Relaxed point defects in HgSnBi2 (Pmmn)

Each is one defect in a periodic cell, named by the atoms that it adds and removes. Nearby atoms may have rearranged, and its site needn't be the most stable one. Unless it was free, the lattice is the bulk crystal's, which may come from another functional.

One Hg vacancy (Bi24Hg11Sn12), relaxed in r2SCAN+rVV10:
47
Lattice="9.9689 6.1719 0 19.9378 0 0 -9.9689 -12.3439 -11.3351" pbc="T T T"
Bi 0.831 -7.894 -9.886
Bi -2.485 -7.724 -9.918
Bi 4.146 -7.724 -9.918
Bi 7.484 -7.706 -9.918
Bi 14.115 -7.706 -9.918
Bi 10.8 -7.535 -9.886
Hg 4.106 -4.629 -9.916
Hg 7.499 -4.629 -9.878
Hg 10.8 -4.629 -9.865
Hg 14.101 -4.629 -9.878
Hg 17.493 -4.629 -9.916
Bi -0.758 -4.629 -7.238
Bi 2.42 -4.629 -7.238
Sn -4.154 -7.715 -7.11
Sn 5.815 -7.715 -7.11
Sn 9.144 -7.709 -7.087
Sn 12.456 -7.709 -7.087
Bi 5.878 -4.629 -7.064
Bi 15.721 -4.629 -7.064
Sn 9.144 -1.549 -7.087
Sn 12.456 -1.549 -7.087
Bi 9.084 -4.629 -6.933
Bi 12.516 -4.629 -6.933
Sn -2.436 -4.629 -4.403
Sn 4.098 -4.629 -4.403
Sn 0.831 -4.629 -4.307
Bi 4.157 -1.543 -4.283
Bi 7.473 -1.543 -4.283
Bi 10.8 -1.539 -4.276
Bi 14.126 -1.543 -4.283
Bi 17.442 -1.543 -4.283
Bi 20.769 -1.547 -4.276
Sn 20.769 1.543 -4.187
Sn 17.45 1.543 -4.078
Sn 24.087 1.543 -4.078
Bi 9.097 1.543 -1.476
Bi 12.502 1.543 -1.476
Hg -0.828 -1.544 -1.435
Hg 2.49 -1.544 -1.435
Hg 5.815 -1.543 -1.444
Hg 9.14 -1.542 -1.435
Hg 12.459 -1.542 -1.435
Hg 15.784 -1.543 -1.444
Bi 5.894 1.543 -1.397
Bi 15.706 1.543 -1.397
Bi 19.168 1.543 -1.314
Bi 22.369 1.543 -1.314

One Sn vacancy (Bi24Hg12Sn11), relaxed in r2SCAN+rVV10:
47
Lattice="9.9689 6.1719 0 19.9378 0 0 -9.9689 -12.3439 -11.3351" pbc="T T T"
Hg -2.389 -10.801 -9.967
Hg 4.051 -10.801 -9.967
Hg 10.8 -10.801 -9.954
Bi 10.8 -7.771 -9.941
Bi -2.488 -7.729 -9.928
Bi 0.831 -7.658 -9.941
Bi 4.149 -7.729 -9.928
Bi 7.481 -7.701 -9.928
Bi 14.118 -7.701 -9.928
Hg 4.042 -4.629 -9.815
Hg 10.8 -4.629 -9.779
Hg 17.557 -4.629 -9.815
Sn -0.827 -7.715 -7.159
Sn 2.488 -7.715 -7.159
Sn 9.142 -7.715 -7.159
Sn 12.457 -7.715 -7.159
Bi 5.867 -4.629 -7.205
Bi 15.732 -4.629 -7.205
Sn 5.815 -1.543 -7.05
Sn 15.784 -1.543 -7.05
Bi 9.051 -4.629 -6.956
Bi 12.548 -4.629 -6.956
Bi -0.73 -4.629 -6.82
Bi 2.391 -4.629 -6.82
Bi 7.477 -1.551 -4.277
Bi 14.122 -1.551 -4.277
Bi 20.769 -1.555 -4.332
Bi 4.153 -1.535 -4.277
Bi 10.8 -1.531 -4.332
Bi 17.446 -1.535 -4.277
Sn 7.725 1.543 -4.168
Sn 13.874 1.543 -4.168
Sn 17.163 1.543 -4.227
Sn 20.769 1.543 -4.234
Sn 24.374 1.543 -4.227
Hg 9.148 -1.55 -1.465
Hg 12.452 -1.55 -1.465
Hg -0.821 -1.536 -1.465
Hg 2.483 -1.536 -1.465
Bi 9.243 1.543 -1.524
Bi 12.357 1.543 -1.524
Bi 19.032 1.543 -1.5
Bi 22.505 1.543 -1.5
Hg 5.815 -1.543 -1.438
Hg 15.784 -1.543 -1.438
Bi 5.749 1.543 -1.29
Bi 15.85 1.543 -1.29

One Bi vacancy (Bi23Hg12Sn12), relaxed in r2SCAN+rVV10:
47
Lattice="9.9689 6.1719 0 19.9378 0 0 -9.9689 -12.3439 -11.3351" pbc="T T T"
Bi -2.528 -7.715 -10.174
Bi 4.189 -7.715 -10.174
Bi 10.8 -7.715 -10.129
Hg -2.443 -10.801 -9.918
Hg 4.104 -10.801 -9.918
Hg 4.104 -4.629 -9.918
Hg 10.8 -4.633 -9.895
Hg 17.495 -4.629 -9.918
Hg 20.769 -4.625 -9.895
Bi 0.831 -7.715 -9.795
Bi 7.478 -7.715 -9.585
Bi 14.121 -7.715 -9.585
Sn -1.024 -7.715 -7.232
Sn 2.685 -7.715 -7.232
Bi 5.815 -4.629 -7.176
Bi 15.784 -4.629 -7.176
Bi -0.861 -4.638 -7.012
Bi 2.523 -4.638 -7.012
Bi 9.108 -4.62 -7.012
Bi 12.492 -4.62 -7.012
Sn 19.272 -1.543 -7.013
Sn 22.265 -1.543 -7.013
Sn 5.904 -1.543 -6.82
Sn 15.695 -1.543 -6.82
Bi 10.8 -1.543 -4.629
Bi 3.913 -1.543 -4.377
Bi 17.686 -1.543 -4.377
Sn 0.831 -4.618 -4.251
Sn 20.769 1.532 -4.251
Sn -2.55 -4.623 -4.248
Sn 4.211 -4.623 -4.248
Sn 17.388 1.537 -4.248
Sn 24.149 1.537 -4.248
Bi 7.477 -1.543 -3.998
Bi 14.122 -1.543 -3.998
Hg -0.687 -1.543 -1.589
Hg 2.349 -1.543 -1.589
Hg 5.734 -1.543 -1.467
Hg 15.866 -1.543 -1.467
Bi 19.105 1.532 -1.493
Bi 22.433 1.532 -1.493
Bi 9.136 1.554 -1.493
Bi 12.464 1.554 -1.493
Hg 19.101 4.629 -1.374
Hg 22.436 4.629 -1.374
Bi 5.815 1.543 -1.335
Bi 15.784 1.543 -1.335
